Relaxed structures: P-3m1 TiSe2(0001) on P-3m1 Ta2C(0001)

3 cells of TiSe2(0001) on 4 of Ta2C(0001), with [01-10] along [11-20]; the film is strained by +1.0% and +1.0% in the plane and −0.3% along its normal. The learned potential PET-MAD placed the film on the substrate, for up to three pairs of terminations. DFT then relaxed up to 6 Å on each side of the interface, with the rest of the substrate held and the rest of the film rigid, and the same atoms of each slab alone.

The interface (12 C, 12 Se, 24 Ta and 6 Ti atoms), relaxed in r2SCAN+rVV10:
54
Lattice="6.2052 0 0 -3.1026 5.3739 0 0 0 38.4" pbc="T T F"
Ta 1.552 0.9 7.431
Ta 4.655 0.9 7.431
Ta 0.001 3.587 7.431
Ta 3.104 3.587 7.431
C 0.005 0.004 8.697
C 3.107 0.004 8.697
C -1.547 2.691 8.697
C 1.556 2.691 8.697
Ta 0.005 1.795 9.943
Ta 3.108 1.795 9.943
Ta -1.546 4.482 9.943
Ta 1.556 4.482 9.943
Ta 1.551 0.896 12.358
Ta 4.654 0.896 12.358
Ta 0 3.583 12.358
Ta 3.103 3.583 12.358
C 0 0 13.61
C 3.103 0 13.61
C -1.551 2.687 13.61
C 1.551 2.687 13.61
Ta 0 1.791 14.863
Ta 3.103 1.791 14.863
Ta -1.551 4.478 14.863
Ta 1.551 4.478 14.863
Ta 1.547 0.902 17.309
Ta 4.652 0.897 17.304
Ta 0.004 3.583 17.31
Ta 3.097 3.579 17.308
C 0 0.013 18.548
C 1.55 2.688 18.548
C 4.639 2.686 18.547
C 0.006 5.366 18.547
Ta -1.555 4.481 19.728
Ta -0.024 1.821 19.802
Ta 3.084 1.766 19.801
Ta 1.578 4.482 19.799
Se 4.655 0.896 21.876
Se 1.546 2.687 21.906
Se -1.56 4.47 22.244
Ti 2.595 0.923 23.679
Ti -0.497 2.659 23.688
Ti 2.551 4.469 23.688
Se 0.524 0.883 25.133
Se 3.627 2.695 25.132
Se 0.5 4.481 25.133
Se 4.655 0.897 28.152
Se 1.553 2.688 28.152
Se -1.55 4.479 28.152
Ti 2.586 0.884 29.66
Ti -0.517 2.676 29.66
Ti 2.585 4.467 29.66
Se 0.519 0.895 31.163
Se 3.621 2.687 31.163
Se 0.519 4.478 31.163

The strained slab of P-3m1 TiSe2(0001) alone (12 Se and 6 Ti atoms), relaxed in r2SCAN+rVV10:
18
Lattice="6.2052 0 0 -3.1026 5.3739 0 0 0 22.4" pbc="T T F"
Se 4.648 0.884 6.598
Se 1.545 2.675 6.598
Se -1.558 4.467 6.598
Ti 2.588 0.894 8.106
Ti -0.514 2.686 8.106
Ti 2.588 4.477 8.105
Se 0.514 0.887 9.609
Se 3.616 2.679 9.608
Se 0.514 4.47 9.609
Se 4.652 0.886 12.667
Se 1.549 2.677 12.667
Se -1.554 4.468 12.667
Ti 2.582 0.873 14.175
Ti -0.521 2.665 14.175
Ti 2.582 4.456 14.175
Se 0.515 0.884 15.678
Se 3.618 2.676 15.678
Se 0.515 4.467 15.678
